Relaxed structures from a DFT study of CHNH adsorbed on Si/Ti-terminated C54-TiSi2(131) (axes a < b < c)

They can include metastable forms and reference structures, such as a clean host or a free molecule. Learned potentials proposed many of the starting structures, and made any amorphous part.

A slab (CH2NSi48Ti24), relaxed in rev-vdW-DF2 with the first 36 atoms held:
76
Lattice="11.2998 0 0 -0.3276 9.7828 0 0 0 22.5" pbc="T T F"
Ti 2.534 0.134 6.02
Si -0.004 1.211 6
Si 8.731 2.317 6.04
Ti 6.192 3.394 6.02
Si 3.653 4.472 6
Si 1.088 5.578 6.04
Ti 9.849 6.655 6.02
Si 7.311 7.733 6
Si 4.746 8.839 6.04
Si 6.667 0.95 6.576
Si 4.103 2.057 6.615
Ti 1.564 3.134 6.596
Si 10.325 4.211 6.576
Si 7.76 5.317 6.615
Ti 5.221 6.395 6.596
Si 2.682 7.472 6.576
Si 0.117 8.578 6.615
Ti 8.879 9.656 6.596
Si 4.083 0.167 8.302
Si 1.518 1.274 8.342
Ti 10.279 2.351 8.322
Si 7.74 3.428 8.302
Si 5.175 4.535 8.342
Ti 2.636 5.612 8.322
Si 0.098 6.689 8.302
Si 8.832 7.796 8.342
Ti 6.294 8.873 8.322
Si 8.189 1.013 8.918
Ti 5.651 2.09 8.898
Si 3.112 3.168 8.878
Si 0.547 4.274 8.918
Ti 9.308 5.351 8.898
Si 6.769 6.428 8.878
Si 4.204 7.535 8.918
Ti 1.666 8.612 8.898
Si 10.427 9.69 8.878
Si 0.515 2.392 10.629
Si 4.162 5.656 10.641
Ti 10.349 7.841 10.636
Si 7.84 8.906 10.602
Si 5.609 0.266 10.69
Ti 3.047 1.329 10.694
Si 9.261 3.518 10.677
Ti 6.705 4.583 10.662
Si 1.635 6.769 10.66
Si 0.931 -0.001 11.247
Ti 9.726 1.045 11.217
Si 7.227 2.16 11.175
Ti 2.079 4.298 11.237
Si 10.886 5.408 11.185
Ti 5.752 7.559 11.213
Si 3.236 8.672 11.21
Si 4.598 3.263 11.308
Si 8.261 6.52 11.279
Si 0.592 7.784 12.769
Ti 7.21 0.312 12.858
Ti 10.804 3.54 12.886
Si 8.333 4.533 12.899
Si 5.651 5.692 12.931
Si 4.659 1.252 12.979
Si 1.988 2.459 12.996
Ti 3.125 6.872 12.993
Si 9.335 8.986 12.967
Si -0.015 1.062 13.479
Si 8.763 2.141 13.541
Ti 6.21 3.248 13.45
Si 3.632 4.34 13.527
Si 1.063 5.407 13.531
Ti 9.843 6.51 13.451
Si 7.345 7.557 13.464
Si 4.987 8.644 13.485
Ti 2.184 9.681 13.487
C 4.055 7.775 14.841
N 2.748 8.232 14.844
H 2.147 7.807 15.561
H 4.45 7.206 15.69

A slab (CH2NSi48Ti24), relaxed in rev-vdW-DF2 with the first 36 atoms held:
76
Lattice="11.2998 0 0 -0.3276 9.7828 0 0 0 22.5" pbc="T T F"
Ti 2.534 0.134 6.02
Si -0.004 1.211 6
Si 8.731 2.317 6.04
Ti 6.192 3.394 6.02
Si 3.653 4.472 6
Si 1.088 5.578 6.04
Ti 9.849 6.655 6.02
Si 7.311 7.733 6
Si 4.746 8.839 6.04
Si 6.667 0.95 6.576
Si 4.103 2.057 6.615
Ti 1.564 3.134 6.596
Si 10.325 4.211 6.576
Si 7.76 5.317 6.615
Ti 5.221 6.395 6.596
Si 2.682 7.472 6.576
Si 0.117 8.578 6.615
Ti 8.879 9.656 6.596
Si 4.083 0.167 8.302
Si 1.518 1.274 8.342
Ti 10.279 2.351 8.322
Si 7.74 3.428 8.302
Si 5.175 4.535 8.342
Ti 2.636 5.612 8.322
Si 0.098 6.689 8.302
Si 8.832 7.796 8.342
Ti 6.294 8.873 8.322
Si 8.189 1.013 8.918
Ti 5.651 2.09 8.898
Si 3.112 3.168 8.878
Si 0.547 4.274 8.918
Ti 9.308 5.351 8.898
Si 6.769 6.428 8.878
Si 4.204 7.535 8.918
Ti 1.666 8.612 8.898
Si 10.427 9.69 8.878
Ti 3.052 1.311 10.65
Si 4.165 5.657 10.616
Si 7.841 8.943 10.619
Si 5.595 0.247 10.66
Si 0.51 2.383 10.667
Si 9.24 3.53 10.695
Ti 6.692 4.601 10.677
Si 1.616 6.772 10.672
Ti 10.359 7.842 10.684
Si 7.181 2.149 11.147
Ti 2.089 4.303 11.226
Si 10.886 5.395 11.193
Si 8.255 6.545 11.247
Ti 5.747 7.576 11.195
Si 3.249 8.65 11.161
Si 0.665 9.743 11.188
Si 4.581 3.275 11.28
Ti 9.714 1.086 11.396
Ti 7.13 0.274 12.879
Si 4.688 1.279 12.867
Si 2.079 2.432 12.941
Si 8.255 4.625 12.903
Ti 3.137 6.808 12.882
Si 0.68 7.82 12.941
Ti 10.769 3.515 12.953
Si 5.613 5.757 12.953
Si 9.293 8.932 12.987
Ti 6.148 3.292 13.415
Ti 9.866 6.521 13.443
Ti 2.267 9.76 13.404
Si 0.131 0.893 13.519
Si 3.622 4.345 13.509
Si 1.076 5.377 13.509
Si 7.246 7.574 13.495
Si 4.777 8.624 13.517
Si 8.523 2.259 13.551
C 11.033 2.163 14.804
N 9.764 2.71 14.828
H 0.419 2.462 15.603
H 9.55 3.388 15.565

A slab (CH2NSi48Ti24), relaxed in rev-vdW-DF2 with the first 36 atoms held:
76
Lattice="11.2998 0 0 -0.3276 9.7828 0 0 0 22.5" pbc="T T F"
Ti 2.534 0.134 6.02
Si -0.004 1.211 6
Si 8.731 2.317 6.04
Ti 6.192 3.394 6.02
Si 3.653 4.472 6
Si 1.088 5.578 6.04
Ti 9.849 6.655 6.02
Si 7.311 7.733 6
Si 4.746 8.839 6.04
Si 6.667 0.95 6.576
Si 4.103 2.057 6.615
Ti 1.564 3.134 6.596
Si 10.325 4.211 6.576
Si 7.76 5.317 6.615
Ti 5.221 6.395 6.596
Si 2.682 7.472 6.576
Si 0.117 8.578 6.615
Ti 8.879 9.656 6.596
Si 4.083 0.167 8.302
Si 1.518 1.274 8.342
Ti 10.279 2.351 8.322
Si 7.74 3.428 8.302
Si 5.175 4.535 8.342
Ti 2.636 5.612 8.322
Si 0.098 6.689 8.302
Si 8.832 7.796 8.342
Ti 6.294 8.873 8.322
Si 8.189 1.013 8.918
Ti 5.651 2.09 8.898
Si 3.112 3.168 8.878
Si 0.547 4.274 8.918
Ti 9.308 5.351 8.898
Si 6.769 6.428 8.878
Si 4.204 7.535 8.918
Ti 1.666 8.612 8.898
Si 10.427 9.69 8.878
Si 0.512 2.397 10.616
Si 4.186 5.679 10.62
Ti 10.368 7.833 10.645
Si 5.582 0.27 10.709
Ti 3.037 1.335 10.675
Si 9.26 3.514 10.673
Ti 6.699 4.584 10.695
Si 1.607 6.769 10.657
Si 7.824 8.906 10.653
Si 3.193 8.665 11.143
Ti 9.736 1.045 11.215
Si 7.233 2.135 11.198
Ti 2.093 4.318 11.2
Si 10.892 5.393 11.164
Si 8.314 6.478 11.171
Si 0.928 0.011 11.272
Si 4.601 3.277 11.255
Ti 5.728 7.606 11.398
Si 4.604 1.353 12.917
Si 1.959 2.491 12.948
Ti 10.785 3.548 12.879
Si 8.33 4.545 12.94
Ti 3.146 6.788 12.875
Si 0.706 7.798 12.872
Si 9.417 8.956 12.908
Ti 7.13 0.236 12.959
Si 5.632 5.674 13.009
Ti 2.485 0.032 13.412
Ti 9.902 6.501 13.401
Si -0.034 1.089 13.504
Si 8.732 2.107 13.511
Ti 6.212 3.253 13.46
Si 3.591 4.304 13.491
Si 1.112 5.37 13.521
Si 7.453 7.428 13.466
Si 4.533 8.771 13.59
N 7.031 8.644 14.773
C 5.789 9.23 14.874
H 7.741 8.906 15.464
H 5.948 0.115 15.725

A slab (CH2NSi48Ti24), relaxed in rev-vdW-DF2 with the first 36 atoms held:
76
Lattice="11.2998 0 0 -0.3276 9.7828 0 0 0 22.5" pbc="T T F"
Ti 2.534 0.134 6.02
Si -0.004 1.211 6
Si 8.731 2.317 6.04
Ti 6.192 3.394 6.02
Si 3.653 4.472 6
Si 1.088 5.578 6.04
Ti 9.849 6.655 6.02
Si 7.311 7.733 6
Si 4.746 8.839 6.04
Si 6.667 0.95 6.576
Si 4.103 2.057 6.615
Ti 1.564 3.134 6.596
Si 10.325 4.211 6.576
Si 7.76 5.317 6.615
Ti 5.221 6.395 6.596
Si 2.682 7.472 6.576
Si 0.117 8.578 6.615
Ti 8.879 9.656 6.596
Si 4.083 0.167 8.302
Si 1.518 1.274 8.342
Ti 10.279 2.351 8.322
Si 7.74 3.428 8.302
Si 5.175 4.535 8.342
Ti 2.636 5.612 8.322
Si 0.098 6.689 8.302
Si 8.832 7.796 8.342
Ti 6.294 8.873 8.322
Si 8.189 1.013 8.918
Ti 5.651 2.09 8.898
Si 3.112 3.168 8.878
Si 0.547 4.274 8.918
Ti 9.308 5.351 8.898
Si 6.769 6.428 8.878
Si 4.204 7.535 8.918
Ti 1.666 8.612 8.898
Si 10.427 9.69 8.878
Si 0.517 2.386 10.614
Si 4.171 5.644 10.617
Si 7.827 8.921 10.624
Si 5.602 0.255 10.681
Ti 3.046 1.326 10.68
Si 9.252 3.513 10.666
Ti 6.693 4.587 10.662
Si 1.614 6.782 10.684
Ti 10.362 7.854 10.675
Ti 9.727 1.047 11.226
Si 7.223 2.149 11.186
Ti 2.083 4.296 11.225
Si 10.863 5.405 11.173
Si 8.244 6.532 11.246
Ti 5.741 7.564 11.201
Si 3.245 8.671 11.174
Si 4.608 3.259 11.286
Si 0.619 9.779 11.305
Ti 7.147 0.281 12.894
Si 4.687 1.266 12.904
Si 2.008 2.429 12.946
Si 8.27 4.562 12.856
Ti 3.181 6.816 12.875
Si 0.697 7.769 12.931
Ti 10.807 3.588 12.961
Si 5.646 5.738 12.989
Si 9.3 8.988 12.955
Si -0.011 1.027 13.495
Si 8.711 2.159 13.505
Ti 6.204 3.249 13.453
Si 3.702 4.295 13.495
Si 1.343 5.311 13.53
Si 7.261 7.559 13.462
Si 4.783 8.623 13.542
Ti 2.227 9.767 13.453
Ti 9.829 6.471 13.562
C 11.109 4.92 14.613
H 10.873 3.87 14.988
N 10.526 5.983 15.3
H 10.94 6.33 16.166

A slab (CH2NSi48Ti24), relaxed in rev-vdW-DF2 with the first 36 atoms held:
76
Lattice="11.2998 0 0 -0.3276 9.7828 0 0 0 22.5" pbc="T T F"
Ti 2.534 0.134 6.02
Si -0.004 1.211 6
Si 8.731 2.317 6.04
Ti 6.192 3.394 6.02
Si 3.653 4.472 6
Si 1.088 5.578 6.04
Ti 9.849 6.655 6.02
Si 7.311 7.733 6
Si 4.746 8.839 6.04
Si 6.667 0.95 6.576
Si 4.103 2.057 6.615
Ti 1.564 3.134 6.596
Si 10.325 4.211 6.576
Si 7.76 5.317 6.615
Ti 5.221 6.395 6.596
Si 2.682 7.472 6.576
Si 0.117 8.578 6.615
Ti 8.879 9.656 6.596
Si 4.083 0.167 8.302
Si 1.518 1.274 8.342
Ti 10.279 2.351 8.322
Si 7.74 3.428 8.302
Si 5.175 4.535 8.342
Ti 2.636 5.612 8.322
Si 0.098 6.689 8.302
Si 8.832 7.796 8.342
Ti 6.294 8.873 8.322
Si 8.189 1.013 8.918
Ti 5.651 2.09 8.898
Si 3.112 3.168 8.878
Si 0.547 4.274 8.918
Ti 9.308 5.351 8.898
Si 6.769 6.428 8.878
Si 4.204 7.535 8.918
Ti 1.666 8.612 8.898
Si 10.427 9.69 8.878
Si 5.653 0.213 10.599
Si 0.501 2.394 10.589
Si 4.167 5.657 10.621
Si 7.849 8.901 10.614
Ti 3.042 1.307 10.672
Si 9.248 3.537 10.704
Ti 6.703 4.598 10.674
Si 1.607 6.793 10.704
Ti 10.359 7.841 10.669
Ti 9.731 1.054 11.236
Si 7.233 2.158 11.181
Si 10.882 5.41 11.197
Ti 5.75 7.562 11.218
Si 3.255 8.663 11.163
Si 4.604 3.248 11.307
Ti 2.087 4.295 11.273
Si 8.27 6.516 11.283
Si 0.608 9.775 11.256
Si 4.756 1.205 12.818
Ti 7.154 0.274 12.867
Si 1.919 2.42 12.924
Ti 10.798 3.531 12.899
Ti 3.135 6.883 12.919
Si 8.319 4.538 12.965
Si 5.686 5.764 13.013
Si 0.683 7.846 12.952
Si 9.309 8.976 12.956
Ti 2.591 0.069 13.382
Si 3.636 4.499 13.367
Si -0.035 1.042 13.492
Si 8.691 2.157 13.538
Ti 6.149 3.256 13.477
Si 1.044 5.448 13.535
Ti 9.856 6.527 13.461
Si 7.294 7.595 13.512
Si 4.827 8.615 13.576
C 3.512 1.958 14.252
N 4.145 3.247 14.609
H 3.344 1.355 15.18
H 4.019 3.509 15.593
